Relaxed structures from a DFT study of an N dangling bond (backed by two Si) near the interface of nitrided SiO2 on Si(001)

They can include metastable forms and reference structures, such as a clean host or a free molecule. Learned potentials proposed many of the starting structures, and made any amorphous part.

A reaction's end (H6N9O79Si169, charge -1), relaxed in HSE06:
263
Lattice="12.1738 0 0 0 12.1738 0 0.1774 0.0424 29.7856" pbc="T T T"
O 0.747 5.76 0.162
O 4.86 9.816 0.199
Si 1.595 0.286 0.348
Si 10.676 11.709 0.307
O 7.151 2.724 0.393
Si 8.74 3.065 0.542
Si 4.022 5.372 0.601
Si 10.763 7.891 0.619
Si 6.373 10.343 0.576
H 7.97 0.307 0.679
Si 5.767 1.94 0.702
O 1.281 3.412 0.686
Si 3.412 9.271 0.743
Si 8.496 6.992 0.759
Si 0.071 6.345 1.574
Si 9.785 1.262 1.729
Si 1.409 2.192 1.764
Si 10.94 9.889 1.825
Si 8.623 4.962 1.909
Si 3.749 7.288 1.907
Si 7.344 8.644 1.916
Si 6.109 0.025 1.992
Si 4.844 3.666 1.962
Si 2.406 10.941 1.967
Si 11.633 1.838 3.107
Si 10.562 5.447 3.111
Si 1.831 6.756 3.147
Si 8.025 0.622 3.236
Si 6.744 4.329 3.222
Si 3.063 2.964 3.282
Si 5.559 7.916 3.261
Si 9.162 9.289 3.254
Si 0.592 10.303 3.258
Si 4.24 11.642 3.294
Si 0.032 0.028 4.539
Si 11.06 3.647 4.532
Si 2.419 4.881 4.507
Si 9.854 7.335 4.456
Si 7.376 2.475 4.553
Si 6.149 6.107 4.62
Si 1.248 8.511 4.602
Si 4.893 9.764 4.573
Si 3.699 1.235 4.701
Si 8.575 11.031 4.672
Si 9.209 3.082 5.899
Si 0.655 4.279 5.933
Si 4.266 5.487 5.892
Si 8.028 6.727 5.881
Si 11.598 7.921 5.932
Si 3.088 9.134 5.937
Si 6.718 10.38 5.946
Si 1.833 0.616 5.964
Si 5.57 1.86 5.961
Si 10.429 11.612 5.969
Si 6.139 0.022 7.314
Si 9.805 1.269 7.292
Si 1.261 2.466 7.302
Si 4.912 3.689 7.285
Si 8.602 4.91 7.269
Si 12.216 6.105 7.29
Si 3.691 7.301 7.284
Si 7.372 8.537 7.263
Si 11.018 9.755 7.296
Si 2.471 10.955 7.295
Si 7.984 0.629 8.64
Si 6.751 4.313 8.624
Si 5.537 7.913 8.623
Si 9.181 9.152 8.642
Si 4.3 11.579 8.646
Si 11.618 1.868 8.663
Si 3.091 3.069 8.654
Si 10.405 5.516 8.656
Si 1.869 6.707 8.655
Si 0.669 10.336 8.665
Si 3.685 1.231 9.992
Si 7.368 2.469 9.962
Si 11.031 3.705 10.008
Si 2.505 4.902 10.029
Si 6.15 6.122 10.023
Si 9.785 7.336 10.023
Si 1.261 8.513 10.04
Si 4.901 9.734 9.988
Si 8.577 10.971 10
Si 0.062 12.186 9.982
Si 5.531 1.854 11.296
Si 9.192 3.095 11.32
Si 6.731 10.345 11.329
Si 10.425 11.568 11.333
Si 1.873 0.603 11.363
Si 0.682 4.287 11.383
Si 4.326 5.542 11.405
Si 7.971 6.72 11.399
Si 11.6 7.93 11.405
Si 3.087 9.125 11.392
Si 9.841 1.26 12.613
Si 6.083 12.183 12.629
Si 1.314 2.443 12.709
Si 4.989 3.675 12.677
Si 8.589 4.873 12.743
Si 7.341 8.555 12.741
Si 2.426 10.939 12.745
Si 12.217 6.095 12.755
Si 3.712 7.358 12.826
Si 10.999 9.777 12.756
Si 7.964 0.66 13.842
Si 11.65 1.813 14.03
Si 3.191 3.052 14.012
Si 4.273 11.555 14.032
Si 6.774 4.25 14.108
Si 10.417 5.418 14.124
Si 1.827 6.735 14.142
Si 9.162 9.181 14.09
Si 5.57 7.979 14.192
Si 0.615 10.353 14.187
Si 7.415 2.355 15.348
Si 8.536 11.133 15.291
Si 3.76 1.223 15.373
Si 2.524 4.84 15.357
Si 9.788 7.292 15.372
Si 12.192 0.051 15.516
Si 11.046 3.561 15.479
Si 6.169 6.05 15.489
Si 4.965 9.882 15.545
Si 1.183 8.525 15.594
Si 5.763 1.272 16.606
Si 1.869 0.912 16.732
Si 9.37 2.403 16.661
Si 0.882 3.86 16.696
Si 4.171 5.825 16.71
Si 7.932 6.975 16.725
Si 6.631 11.217 16.678
Si 10.121 12.177 16.678
Si 3.191 8.896 16.802
Si 11.377 8.081 16.878
H 10.796 9.453 16.926
O 3.711 7.362 17.005
O 7.245 8.486 17.011
O 1.394 2.399 17.264
H 5.59 1.833 17.972
O 0.725 4.876 17.955
O 2.329 12.148 17.998
O 9.031 3.206 18.092
O 4.23 5.172 18.205
N 9.974 11.345 18.226
N 7.2 10.804 18.337
N 3.017 9.49 18.444
O 0.428 10.467 18.382
Si 7.046 9.103 18.513
Si 1.963 10.796 18.822
Si 8.416 6.684 19.022
O 5.573 8.748 19.031
Si 8.487 11.669 19.079
Si 11.191 7.465 19.231
Si 11.204 10.571 19.196
O 8.206 1.096 19.267
O 8.134 8.276 19.403
Si 8.392 2.697 19.496
Si 0.842 5.223 19.527
O 7.16 5.833 19.551
Si 4.078 8.744 19.612
Si 3.816 5.593 19.721
N 9.957 6.204 19.668
O 0.431 6.79 19.699
O 6.915 3.285 19.866
O 3.726 7.194 19.934
N 10.967 9.014 20.037
O 2.345 4.988 20.062
O 11.888 4.346 20.282
O 1.985 11.039 20.415
O 11.349 11.695 20.372
Si 6.552 4.721 20.544
O 8.773 11.152 20.589
Si 10.373 4.796 20.704
O 4.953 4.915 20.655
N 9.396 3.303 20.783
O 4.046 9.618 20.977
Si 10.097 11.674 21.403
Si 2.92 10.573 21.654
Si 10.736 9.015 21.779
O 7.322 4.97 21.943
O 9.847 0.905 22.047
O 10.501 5.326 22.246
O 9.435 8.184 22.234
Si 9.314 2.395 22.299
O 3.473 11.928 22.324
O 10.484 10.497 22.405
O 12.043 8.488 22.573
O 2.164 9.692 22.759
O 7.854 2.215 23.004
O 5.835 0.512 23.067
O 10.394 2.996 23.318
Si 7.042 5.632 23.395
O 5.442 5.543 23.469
O 7.449 7.193 23.521
Si 4.312 0.308 23.58
O 0.415 4.441 23.644
Si 10.982 4.476 23.551
Si 0.933 9.123 23.62
Si 8.744 8.16 23.714
Si 6.987 1.219 23.973
O 2.894 5.245 24.012
O 3.843 1.75 24.177
O 8.38 9.639 24.274
O 7.911 0.049 24.529
O 7.773 4.762 24.538
O 0.37 10.312 24.539
Si 4.372 5.429 24.643
H 9.671 7.532 24.649
O 1.377 7.927 24.605
Si 1.577 4.645 24.738
O 4.189 11.379 24.757
O 10.334 5.012 24.918
O 10.273 11.427 25.055
O 6.186 1.967 25.192
Si 8.716 10.98 25.15
Si 4.64 2.451 25.443
O 4.662 4.074 25.476
O 4.524 6.781 25.514
O 1.891 3.306 25.572
Si 8.944 4.591 25.663
Si 11.642 10.921 25.727
O 1.123 5.667 25.877
O 5.356 9.377 25.927
Si 0.874 7.231 25.978
Si 4.371 10.654 26.176
O 9.021 3.106 26.253
O 11.48 7.391 26.269
Si 5.253 7.851 26.492
O 0.306 12.056 26.495
O 2.986 10.007 26.735
O 8.363 10.721 26.688
N 3.794 2.052 26.91
O 8.676 5.628 26.852
O 6.718 7.34 26.853
O 11.26 9.841 26.855
Si 2.306 2.925 27.093
O 1.671 7.811 27.24
O 9.202 8.162 27.258
Si 10.792 8.391 27.332
O 4.845 11.751 27.276
O 10.833 1.607 27.471
Si 8.137 6.981 27.51
Si 9.305 2.184 27.598
O 1.194 1.986 27.738
Si 2.855 8.744 27.748
Si 12.213 0.874 27.756
O 4.265 7.934 27.774
N 8.22 0.997 27.886
Si 4.215 0.855 28.072
O 2.34 4.226 28.088
Si 8.424 11.561 28.096
O 9.473 3.302 28.822
O 11.318 8.119 28.822
O 9.856 11.227 28.912
O 2.936 0.39 28.968
O 7.308 10.718 28.981
O 5.259 1.517 29.096
O 7.959 6.769 29.088
H 5.117 5.617 29.237
N 0.193 0.116 29.339
O 2.558 9.175 29.261
Si 2.087 4.687 29.637
H 8.129 0.704 29.779
